Relaxed surfaces of AlLiP2S6 (P-31c)

Miller indices refer to the conventional cell with roughly a = 5.8 Å, c = 12.5 Å. A slab's termination, or an adsorbate's site, needn't be the most stable one. Unless it was free, the lattice is the bulk crystal's, which may come from another functional.

A (0001) slab (2 Al, 2 Li, 4 P and 12 S atoms), relaxed in r2SCAN+rVV10:
20
Lattice="5.9234 0 0 -2.9617 5.1298 0 0 0 23.703" pbc="T T F"
S 2.087 0.054 7.017
S 4.833 1.78 7.017
S 1.965 3.296 7.017
P 0 3.42 7.521
Li 0 0 8.593
Al 2.962 1.71 8.597
P 0 3.42 9.692
S 3.847 0.056 10.181
S 1.086 1.77 10.181
S 3.952 3.304 10.181
S -0.99 1.826 13.522
S 1.875 3.36 13.522
S -0.885 5.074 13.522
P 2.962 1.71 14.011
Li 0 0 15.11
Al 0 3.42 15.106
P 2.962 1.71 16.182
S 0.997 1.834 16.686
S -1.872 3.35 16.686
S 0.875 5.076 16.686
